Relaxed point defects in LaInPt (P-62m)

Each is one defect in a periodic cell, named by the atoms that it adds and removes. Nearby atoms may have rearranged, and its site needn't be the most stable one. Unless it was free, the lattice is the bulk crystal's, which may come from another functional.

One In vacancy (In17La18Pt18), relaxed in r2SCAN:
53
Lattice="3.887 -6.7325 8.2572 -7.774 0 8.2572 -3.887 -6.7325 -8.2572" pbc="T T T"
Pt -3.98 -6.732 -6.179
In -1.98 -6.732 -4.157
In -4.839 -8.382 -4.096
In -4.839 -5.083 -4.096
La -2.255 -9.521 -2.065
Pt -3.848 -6.732 -2.054
La -2.255 -3.944 -2.065
La -7.12 -6.732 -2.027
In -0.942 -11.849 -0.007
In -4.793 -8.368 0.012
In -1.947 -6.732 0.021
In -4.793 -5.097 0.012
Pt -3.885 -2.243 -0.001
In -0.942 -1.616 -0.007
La -7.122 -6.732 2.042
La -6.151 -10.686 2.077
La -2.257 -9.538 2.072
Pt -3.865 -6.732 2.102
La 0.678 -6.732 2.062
La -2.257 -3.927 2.072
La -6.151 -2.779 2.077
Pt -7.762 -8.979 4.129
Pt 0.015 -8.997 4.104
In -4.861 -8.398 4.143
In -1.949 -6.732 4.136
In -4.861 -5.067 4.143
Pt -7.762 -4.486 4.129
Pt 0.015 -4.468 4.104
Pt -3.888 -11.23 4.152
Pt -3.888 -2.235 4.152
La -6.166 -10.744 6.218
La -2.267 -9.514 6.182
La -7.118 -6.732 6.18
Pt -3.881 -6.732 6.183
La 0.668 -6.732 6.19
La -2.267 -3.951 6.182
La -6.166 -2.721 6.218
In -4.87 -8.388 8.246
In -4.87 -5.077 8.246
Pt -3.723 -11.121 8.26
Pt -7.76 -9.01 8.258
In -1.973 -6.732 8.25
Pt -7.76 -4.455 8.258
Pt 0.002 -4.489 8.256
Pt -3.723 -2.344 8.26
La -6.166 -10.757 10.281
Pt -3.89 -6.732 10.301
La 0.661 -6.732 10.331
La -6.166 -2.708 10.281
In -4.85 -8.417 12.34
In -4.85 -5.048 12.34
In -2 -6.732 12.399
Pt -3.999 -6.732 14.407
